Relaxed surfaces of Ag2CdSiS3Se (Pmn21)

Miller indices refer to the conventional cell with roughly a = 7.6 Å, b = 7.1 Å, c = 6.7 Å. A slab's termination, or an adsorbate's site, needn't be the most stable one. Unless it was free, the lattice is the bulk crystal's, which may come from another functional.

A (110) slab (8 Ag, 4 Cd, 12 S, 4 Se and 4 Si atoms), relaxed in r2SCAN+rVV10 with the first 12 atoms held:
32
Lattice="6.7047 0 0 0 10.3924 0 0 0 23.6431" pbc="T T F"
S 4.179 7.522 9.975
Ag 6.65 7.247 10.283
S 0.827 3.127 10.839
S 4.305 0.481 11.045
Ag 3.297 2.799 11.091
Cd 0.147 0.682 11.262
Cd 3.499 6.915 12.381
Ag 6.65 4.798 12.553
S 0.953 7.115 12.598
S 4.179 4.47 12.804
Ag 3.297 0.349 13.36
S 0.827 0.074 13.668
S 0.839 2.522 7.259
S 4.119 9.97 7.6
Ag 6.365 0.462 7.88
Cd 3.12 1.837 7.938
S 0.583 5.744 8.376
Se 4.553 3.772 8.831
Ag 2.916 5.756 8.845
Si 0.157 3.762 8.86
Se 1.251 9.482 9.515
Si 3.532 9.503 9.594
Si 0.179 8.486 14.049
Se 4.604 8.507 14.128
Ag 6.268 1.84 14.798
Se 1.201 3.825 14.812
Si 3.509 3.834 14.783
S 3.936 1.852 15.267
Cd 6.472 5.76 15.705
Ag 3.012 7.135 15.763
S 0.766 8.019 16.043
S 4.192 5.074 16.384

A (010) slab (8 Ag, 4 Cd, 12 S, 4 Se and 4 Si atoms), relaxed in r2SCAN+rVV10:
32
Lattice="6.7047 0 0 0 7.6234 0 0 0 26.1729" pbc="T T F"
S 4.117 1.726 7.048
S 4.117 5.897 7.048
Ag 6.372 2.119 7.835
Ag 6.372 5.505 7.835
Se 1.261 0 8.121
Si 3.557 0 8.179
Cd 3.67 3.812 8.474
S 1.085 3.812 8.936
S 4.336 0 10.174
Cd 0.199 0 10.526
Si 0.241 3.812 10.893
Se 4.669 3.812 10.906
Ag 3.341 1.641 11.809
Ag 3.341 5.982 11.809
S 0.866 2.06 11.951
S 0.866 5.564 11.951
S 4.218 1.752 14.222
S 4.218 5.872 14.222
Ag 6.693 2.171 14.364
Ag 6.693 5.453 14.364
Se 1.317 0 15.267
Si 3.593 0 15.28
Cd 3.551 3.812 15.647
S 0.984 3.812 15.999
S 4.437 0 17.237
Cd 0.318 0 17.699
Si 0.205 3.812 17.994
Se 4.613 3.812 18.052
Ag 3.019 1.693 18.338
Ag 3.019 5.931 18.338
S 0.765 2.085 19.124
S 0.765 5.538 19.124

A (112) slab (16 Ag, 8 Cd, 24 S, 8 Se and 8 Si atoms), relaxed in r2SCAN+rVV10 with the first 25 atoms held:
64
Lattice="10.3924 0 0 -0.7918 12.3421 0 0 0 25.2261" pbc="T T F"
S 9.527 6.511 10.49
Si 0.07 11.401 10.551
Ag 7.946 4.524 10.726
Se 6.678 0.207 11.095
Ag 6.802 10.017 11.164
S 2.078 11.433 11.299
Cd 4.119 3.812 11.427
Se 5.719 5.868 11.425
S 1.673 4.536 11.768
Ag 0.003 2.619 11.958
Cd 2.686 9.044 12.035
S 9.12 10.603 11.986
Ag 9.251 8.112 12.397
S 8.077 3.128 12.829
S 5.131 9.058 12.835
Si 6.734 1.492 12.969
S 4.726 2.161 13.305
Si 5.663 7.051 13.365
Ag 3.146 0.174 13.54
Se 1.086 8.199 13.91
Ag 2.002 5.667 13.979
S 7.67 7.083 14.113
Se 0.919 1.518 14.24
Cd 8.919 11.804 14.242
S 7.266 0.186 14.583
S 5.116 5.202 6.972
S 3.831 10.83 7.298
S 7.212 11.867 7.296
Si 5.779 10.597 7.924
Se 1.095 4.847 8.08
Si 5.775 3.766 8.207
S 7.821 3.491 8.395
Ag 2.402 9.261 8.515
Se -0.027 10.351 8.531
S 6.217 8.808 8.948
Ag 2.055 2.653 8.976
Ag 4.586 6.453 8.99
S 4.53 2.435 9.249
Cd 8.743 8.513 9.233
Cd 8.314 1.148 9.26
Ag 3.847 11.992 9.51
S 0.379 1.087 10.029
Si 1.138 5.79 10.048
S 2.553 7.422 10.103
S 4.35 6.185 14.79
Cd 7.746 4.625 15.04
Ag 5.397 10.223 15.092
S -0.005 4.676 15.349
Ag 4.836 3.416 15.47
S 2.795 10.969 15.52
Si 1.282 9.459 15.795
Ag 7.512 8.504 16.06
S 9.66 10.116 16.131
Si 0.666 2.84 16.171
Cd 2.865 0.742 16.444
Ag 7.433 1.917 16.358
Cd 4.378 7.922 16.65
Ag 0.883 6.38 16.706
S 2.637 3.081 16.978
Se 6.544 4.139 17.233
Ag 9.517 12.166 17.28
S 1.923 8.356 17.493
Se 5.942 9.663 17.611
S 9.785 2.072 17.656

A (120) slab (16 Ag, 8 Cd, 24 S, 8 Se and 8 Si atoms), relaxed in r2SCAN+rVV10 with the first 26 atoms held:
64
Lattice="6.7047 0 0 0 16.8033 0 0 0 28.4149" pbc="T T F"
Ag 3.297 2.488 11.602
S 4.179 7.326 11.997
Ag 6.65 6.969 12.205
Se 1.262 9.318 12.18
Si 3.534 9.353 12.255
Si 0.181 13.878 12.955
Se 4.615 13.913 13.03
Ag 3.297 16.262 13.005
S 0.827 15.905 13.213
Ag 6.65 3.939 13.609
S 4.179 3.55 13.746
S 4.305 10.184 14.049
Cd 3.499 6.006 14.099
Cd 0.147 10.308 14.316
S 0.953 6.13 14.366
S 0.827 12.764 14.668
Ag 3.297 12.374 14.806
S 4.179 0.409 15.202
Ag 6.65 0.052 15.41
Se 1.262 2.401 15.384
Si 3.534 2.436 15.46
Si 0.181 6.961 16.16
Se 4.615 6.996 16.235
Ag 3.297 9.345 16.21
S 0.827 8.988 16.418
Ag 6.65 13.825 16.813
S 4.064 0.341 7.259
Ag 6.194 1.35 7.737
S 0.831 3.364 7.848
Cd 3.065 2.373 8.347
S 4.023 14.028 8.738
Se 1.195 16.28 8.866
Si 3.483 16.053 9.006
Ag 6.331 14.285 9.447
Si 0.094 4.061 9.736
Se 4.485 4.085 9.668
S 0.545 6.086 9.919
Ag 2.873 5.965 10.44
S 4.096 10.357 10.455
S 4.222 0.228 10.776
Cd 3.559 12.788 10.923
Ag 6.362 11.005 10.962
Cd 0.09 0.379 11.097
S 0.981 13.079 11.162
S 0.749 2.841 11.409
S 4.101 13.473 17.006
S 4.334 3.235 17.253
Cd 3.442 15.934 17.318
Cd 0.207 3.526 17.492
Ag 3.009 5.308 17.453
S 0.87 16.086 17.639
S 0.744 5.956 17.959
Ag 6.226 10.349 17.975
S 3.897 10.227 18.495
Se 1.133 12.229 18.747
Si 3.446 12.252 18.679
Ag 2.979 2.028 18.967
Si 0.131 0.26 19.409
Se 4.547 0.033 19.548
S 0.671 2.286 19.677
Cd 6.417 13.941 20.068
S 4.184 12.95 20.567
Ag 2.842 14.964 20.678
S 0.712 15.972 21.156

A (101) slab (12 Ag, 6 Cd, 18 S, 6 Se and 6 Si atoms), relaxed in r2SCAN+rVV10 with the first 18 atoms held:
48
Lattice="7.0631 0 0 0 10.1522 0 0 0 29.5037" pbc="T T F"
Cd 6.06 4.979 12.235
Cd 1.003 10.055 12.235
Se 1.352 4.243 13.072
Se 5.712 9.319 13.072
Ag 4.747 1.645 13.497
Ag 2.316 6.721 13.497
S 2.355 1.017 14.119
S 4.708 6.093 14.119
Si 1.269 2.742 14.778
Si 5.794 7.819 14.778
S 6.355 2.233 15.357
S 0.708 7.309 15.357
Ag 4.747 4.152 15.702
Ag 2.316 9.228 15.702
S 2.355 3.616 16.405
S 4.708 8.692 16.405
Cd 6.06 0.551 17.269
Cd 1.003 5.627 17.269
Se 1.31 8.171 7.636
Se 5.925 3.281 7.818
Cd 6.356 9.403 8.391
Ag 2.049 0.267 8.76
S 2.222 5.2 8.903
Ag 4.65 5.304 8.866
S 4.481 0.383 9.33
Si 1.313 6.917 9.62
Si 5.697 2.194 9.683
S 6.331 6.597 10.218
S 0.61 1.521 10.33
Ag 2.227 3.481 10.673
Ag 4.706 8.414 10.79
S 2.261 7.966 11.259
S 4.679 3.021 11.386
Se 5.703 4.882 18.137
Se 1.398 10.108 18.177
Ag 2.433 2.499 18.64
Ag 5.101 7.437 18.591
S 2.476 6.873 18.904
S 4.819 1.666 19.157
Si 1.345 8.45 19.805
Si 5.75 3.462 19.965
Ag 2.982 5.076 20.419
Ag 4.852 9.683 20.44
S 0.796 3.367 20.531
S 6.546 7.921 20.596
Cd 1.514 1.139 21.017
S 2.548 9.169 21.458
S 4.692 3.956 21.658

A (001) slab (8 Ag, 4 Cd, 12 S, 4 Se and 4 Si atoms), relaxed in r2SCAN+rVV10 with the first 12 atoms held:
32
Lattice="7.0631 0 0 0 7.6234 0 0 0 27.4998" pbc="T T F"
Ag 2.316 1.669 12.587
Ag 2.316 5.954 12.587
Si 5.794 0 12.824
Cd 6.06 3.812 12.79
S 4.708 1.731 13.469
S 4.708 5.893 13.469
S 0.708 0 13.595
Se 1.352 3.812 13.905
Ag 4.747 2.142 15.94
Ag 4.747 5.481 15.94
Cd 1.003 0 16.142
Si 1.269 3.812 16.176
Se 0.972 3.812 7.083
Si 1.234 3.812 9.171
Ag 4.676 2.346 9.678
Ag 4.676 5.278 9.678
Cd 1.111 0 9.843
S 2.329 2.121 10.078
S 2.329 5.502 10.078
S 6.485 3.812 10.335
Se 5.699 0 10.522
S 2.353 2.093 16.843
S 2.353 5.531 16.843
S 6.35 3.812 16.922
Se 5.702 0 17.223
Ag 2.408 1.441 19.292
Cd 5.53 3.812 19.308
Ag 2.408 6.182 19.292
Si 5.839 0 19.513
S 4.729 1.689 20.286
S 4.729 5.934 20.286
S 0.702 0 20.374

A (111) slab (12 Ag, 6 Cd, 18 S, 6 Se and 6 Si atoms), relaxed in r2SCAN+rVV10 with the first 21 atoms held:
48
Lattice="9.7386 0 0 4.6159 9.0422 0 0 0 27.3497" pbc="T T F"
Cd 11.218 4.835 11.3
Ag 8.097 2.685 11.566
Se 7.889 0.008 11.779
Ag 4.026 1.879 11.95
S 9.769 6.825 12.049
S 5.755 6.094 12.545
Cd 5.242 8.613 12.464
Si 11.001 8.134 13.216
Se 2.419 3.528 13.348
Ag 8.097 5.5 13.361
S 5.154 0.701 13.911
S 8.569 3.104 14.013
Ag 4.026 5.491 14.254
Si 10.534 2.673 14.689
S 1.139 0.56 14.783
S 11.904 7.101 14.835
Cd 6.602 2.22 15.399
Ag 3.481 0.07 15.666
Se 7.889 6.435 15.879
S 5.154 4.21 16.149
Ag 13.764 8.306 16.05
Se 2.373 2.337 7.34
S 9.897 8.664 7.786
S 9.286 0.613 8.076
Ag 3.058 4.411 8.402
Cd 4.584 1.73 8.749
Cd 5.713 7.906 8.672
Si 10.666 1.887 9.08
Se 7.01 5.828 9.062
Ag 11.774 8.838 9.301
S 9.642 3.59 9.791
Ag 9.146 7.618 9.822
S 3.509 6.027 10.032
S 2.03 0.724 10.57
Si 5.427 5.249 10.598
S 5.693 3.124 10.654
Cd 10.365 5.909 16.477
S 10.918 3.4 16.687
Ag 3.64 2.617 17.214
Si 6.215 5.67 17.386
Se 7.574 1.003 17.516
Ag 8.788 3.496 17.866
S 4.999 7.168 18.024
Si 10.423 8.922 18.185
S 3.853 0.439 18.3
S 11.001 7.05 18.845
S 6.999 4.611 19.078
Ag 8.841 6.107 19.206

A (301) slab (20 Ag, 10 Cd, 30 S, 10 Se and 10 Si atoms), relaxed in r2SCAN+rVV10 with the first 26 atoms held:
80
Lattice="7.0631 0 0 0 21.5102 0 0 0 25.8229" pbc="T T F"
Si 1.269 7.451 11.221
Si 5.794 18.206 11.221
S 6.355 6.729 11.494
S 0.708 17.485 11.494
Ag 4.747 0.811 11.952
Ag 2.316 11.566 11.952
S 4.708 10.72 12.207
S 2.355 21.475 12.207
Cd 6.06 4.348 12.397
Cd 1.003 15.103 12.397
Ag 4.747 8.264 12.698
Ag 2.316 19.019 12.698
Se 1.352 3.305 12.792
Se 5.712 14.06 12.792
S 2.355 7.461 13.068
S 4.708 18.216 13.068
Si 1.269 1.181 13.597
Si 5.794 11.936 13.597
S 6.355 0.46 13.871
S 0.708 11.215 13.871
Ag 2.316 5.296 14.329
Ag 4.747 16.051 14.329
S 4.708 4.45 14.584
S 2.355 15.205 14.584
Cd 1.003 8.834 14.773
Cd 6.06 19.589 14.773
S 4.812 1.388 7.393
Se 5.591 4.687 7.443
S 2.251 12.144 7.393
Se 1.472 15.442 7.443
Ag 2.58 2.01 7.914
Ag 4.483 12.766 7.914
S 5.458 8.927 8.1
S 1.605 19.682 8.1
Ag 3.277 10.189 8.514
Ag 3.786 20.944 8.514
Si 5.694 2.832 8.687
Si 1.369 13.587 8.687
Cd 6.489 6.616 8.837
Cd 0.574 17.371 8.837
Ag 3.743 7.473 8.867
Ag 3.32 18.228 8.867
S 0.615 2.162 9.219
S 6.448 12.917 9.219
S 1.974 6.139 9.688
S 5.089 16.894 9.688
Cd 6.067 10.479 10.008
Cd 0.997 21.234 10.008
Ag 2.348 3.725 10.322
Ag 4.715 14.48 10.322
Se 1.437 9.549 10.377
Se 5.626 20.305 10.377
S 4.734 2.994 10.635
S 2.329 13.749 10.635
Se 5.672 7.844 15.174
Se 1.391 18.6 15.174
Ag 4.834 2.045 15.34
Ag 2.229 12.8 15.34
S 2.309 1.213 15.479
S 4.754 11.968 15.479
Si 5.663 5.717 16.09
Si 1.4 16.472 16.09
S 0.685 5.161 16.346
S 6.379 15.916 16.346
Cd 0.55 2.701 16.531
Cd 6.513 13.456 16.531
Ag 5.178 9.884 16.836
Ag 1.885 20.639 16.836
S 2.442 9.193 16.886
S 4.621 19.948 16.886
Ag 2.599 6.689 17.088
Ag 4.464 17.444 17.088
S 4.634 5.545 17.847
S 2.43 16.3 17.847
Se 5.636 1.707 17.91
Si 0.926 10.284 17.864
Se 1.427 12.462 17.91
Si 6.138 21.039 17.864
S 6.504 9.427 18.89
S 0.559 20.182 18.89
